Relaxed structures: Im-3m W(100) on Ibam Ba2ZnAs2(010)

9 cells of W(100) on 2 of Ba2ZnAs2(010), with [010] along [101]; the film is strained by +2.7% and −2.4% in the plane and +0.1% along its normal. The learned potential PET-MAD placed the film on the substrate, for up to three pairs of terminations. DFT then relaxed up to 6 Å on each side of the interface, with the rest of the substrate held and the rest of the film rigid, and the same atoms of each slab alone.

The interface (As32Ba32W72Zn16), relaxed in r2SCAN+rVV10:
152
Lattice="6.543 6.8807 0 -6.543 6.8807 0 0 0 50.4" pbc="T T F"
Ba -0.002 5.43 6.715
Ba -3.271 8.343 6.717
Ba 3.272 8.343 6.717
Ba -0.002 12.31 6.715
As 0 2.061 7.166
As -3.276 4.833 7.165
As 3.267 4.833 7.165
As 0 8.942 7.166
Zn -1.635 3.45 8.612
Zn 1.639 3.448 8.611
Zn -1.635 10.33 8.612
Zn 1.639 10.329 8.611
As 0 4.838 9.998
As -3.271 8.931 9.997
As 3.272 8.931 9.997
As 0 11.719 9.998
Ba 0 1.338 10.454
Ba -3.273 5.554 10.456
Ba 3.27 5.554 10.456
Ba 0 8.219 10.454
Ba 0 4.784 13.4
Ba -3.272 8.978 13.4
Ba 3.272 8.978 13.4
Ba 0 11.664 13.4
As 0 1.385 13.823
As -3.272 5.495 13.823
As 3.271 5.495 13.823
As 0 8.266 13.823
Zn -4.907 6.881 15.269
Zn -1.636 6.881 15.269
Zn 1.636 6.881 15.269
Zn 4.907 6.881 15.269
As 0 5.495 16.715
As -3.272 8.266 16.715
As 3.272 8.266 16.715
As 0 12.376 16.715
Ba 0 2.097 17.138
Ba -3.271 4.784 17.138
Ba 3.272 4.784 17.138
Ba 0 8.978 17.138
Ba 0 5.537 20.118
Ba -3.272 8.224 20.118
Ba 3.272 8.224 20.118
Ba 0 12.418 20.118
As 0 2.055 20.542
As -3.272 4.826 20.542
As 3.272 4.826 20.542
As 0 8.936 20.542
Zn -1.636 3.44 21.987
Zn 1.636 3.44 21.987
Zn -1.636 10.321 21.987
Zn 1.636 10.321 21.987
As 0 4.826 23.433
As -3.271 8.936 23.433
As 3.271 8.936 23.433
As 0 11.706 23.433
Ba 0 1.343 23.856
Ba -3.271 5.537 23.856
Ba 3.271 5.537 23.856
Ba 0 8.224 23.856
Ba 0 4.804 26.811
Ba -3.323 8.92 26.818
Ba 3.323 8.921 26.817
Ba 0 11.74 26.808
As 0 1.34 27.195
As -3.271 5.522 27.234
As 3.272 5.522 27.234
As 0 8.251 27.246
Zn -1.64 6.911 28.734
Zn 1.641 6.911 28.734
Zn -4.933 6.832 28.863
Zn 4.933 6.833 28.862
Ba 0 2.276 30.33
As 0.001 5.691 30.328
Ba 0 9.212 30.282
Ba -3.086 4.608 30.363
Ba 3.089 4.608 30.362
As -3.314 8.143 30.394
As 3.314 8.143 30.395
As 0.001 12.463 30.706
W -2.18 7.233 32.699
W 2.176 7.231 32.698
W -0.001 4.829 32.787
W -4.233 9.037 32.834
W 4.23 9.037 32.834
W -0.001 0.072 32.922
W -0.001 9.256 33.011
W -1.935 11.576 32.958
W 1.93 11.577 32.956
W -0.002 2.432 34.247
W -2.212 4.688 34.224
W 2.209 4.688 34.225
W -0.001 6.96 34.317
W -4.354 6.967 34.352
W 4.351 6.967 34.352
W -2.19 9.278 34.39
W 2.188 9.278 34.39
W -0.002 11.576 34.495
W -2.165 2.401 35.919
W 2.163 2.401 35.919
W -0.002 4.679 35.886
W -2.172 6.956 35.918
W 2.169 6.956 35.918
W -0.001 0.134 35.978
W -4.332 4.691 35.996
W 4.329 4.691 35.996
W -0.001 9.25 36.001
W -0.001 2.402 37.493
W -2.166 4.683 37.49
W 2.163 4.683 37.49
W -4.356 6.986 37.51
W -0.002 6.96 37.502
W 4.354 6.986 37.51
W -2.193 9.266 37.517
W 2.19 9.266 37.517
W -0.001 11.57 37.537
W -0.001 0.096 39.102
W -2.182 2.39 39.102
W 2.18 2.39 39.102
W -4.363 4.683 39.102
W -0.001 4.683 39.102
W 4.361 4.683 39.102
W -2.182 6.977 39.102
W 2.18 6.977 39.102
W -0.001 9.27 39.102
W -0.001 2.39 40.646
W -2.182 4.684 40.646
W 2.18 4.684 40.646
W -4.363 6.977 40.646
W -0.001 6.977 40.646
W 4.361 6.977 40.646
W -2.182 9.271 40.646
W 2.18 9.271 40.646
W -0.001 11.564 40.646
W 0.001 0.097 42.297
W -2.18 2.39 42.297
W 2.182 2.39 42.297
W -4.361 4.684 42.297
W 0.001 4.684 42.297
W 4.363 4.684 42.297
W -2.18 6.978 42.297
W 2.182 6.978 42.297
W 0.001 9.271 42.297
W 0.005 2.39 43.693
W -2.176 4.684 43.693
W 2.186 4.684 43.693
W -4.357 6.978 43.693
W 0.005 6.978 43.693
W 4.367 6.978 43.693
W -2.176 9.271 43.693
W 2.186 9.271 43.693
W 0.005 11.565 43.693

The strained slab of Im-3m W(100) alone (W72), relaxed in r2SCAN+rVV10:
72
Lattice="6.543 6.8807 0 -6.543 6.8807 0 0 0 24" pbc="T T F"
W -0.002 0.394 6.589
W -4.366 4.686 6.645
W -0.004 4.686 6.645
W 4.358 4.686 6.645
W -2.183 7.275 6.589
W 2.179 7.274 6.589
W -4.364 8.977 6.589
W -0.002 8.977 6.589
W 4.36 8.977 6.589
W -2.184 4.685 8.03
W 2.178 4.686 8.03
W -0.003 11.566 8.03
W -0.003 2.441 8.072
W -4.365 6.93 8.072
W -0.003 6.93 8.072
W 4.359 6.93 8.072
W -2.184 9.321 8.072
W 2.178 9.321 8.072
W -0.003 0.099 9.665
W -2.184 2.391 9.665
W 2.178 2.391 9.665
W -4.365 4.686 9.716
W -0.003 4.686 9.716
W 4.359 4.686 9.716
W -2.184 6.98 9.665
W 2.178 6.98 9.665
W -0.003 9.272 9.665
W -0.003 2.392 11.24
W -2.184 4.686 11.233
W 2.178 4.686 11.233
W -4.365 6.979 11.24
W -0.003 6.979 11.24
W 4.359 6.979 11.24
W -2.184 9.272 11.24
W 2.178 9.272 11.24
W -0.003 11.566 11.233
W -0.003 0.098 12.835
W -2.184 2.392 12.835
W 2.178 2.392 12.835
W -4.365 4.686 12.835
W -0.003 4.686 12.835
W 4.359 4.686 12.835
W -2.184 6.979 12.835
W 2.178 6.979 12.835
W -0.003 9.273 12.835
W -0.003 2.392 14.379
W -2.184 4.686 14.379
W 2.178 4.686 14.379
W -4.365 6.979 14.379
W -0.003 6.979 14.379
W 4.359 6.979 14.379
W -2.184 9.273 14.379
W 2.178 9.273 14.379
W -0.003 11.566 14.379
W 0 0.099 16.029
W -2.181 2.393 16.029
W 2.181 2.393 16.029
W -4.362 4.686 16.029
W 0 4.686 16.029
W 4.362 4.686 16.029
W -2.181 6.98 16.029
W 2.181 6.98 16.029
W 0 9.273 16.029
W 0.003 2.393 17.426
W -2.178 4.686 17.426
W 2.184 4.686 17.426
W -4.359 6.98 17.426
W 0.003 6.98 17.426
W 4.365 6.98 17.426
W -2.178 9.273 17.426
W 2.184 9.273 17.426
W 0.003 11.567 17.426
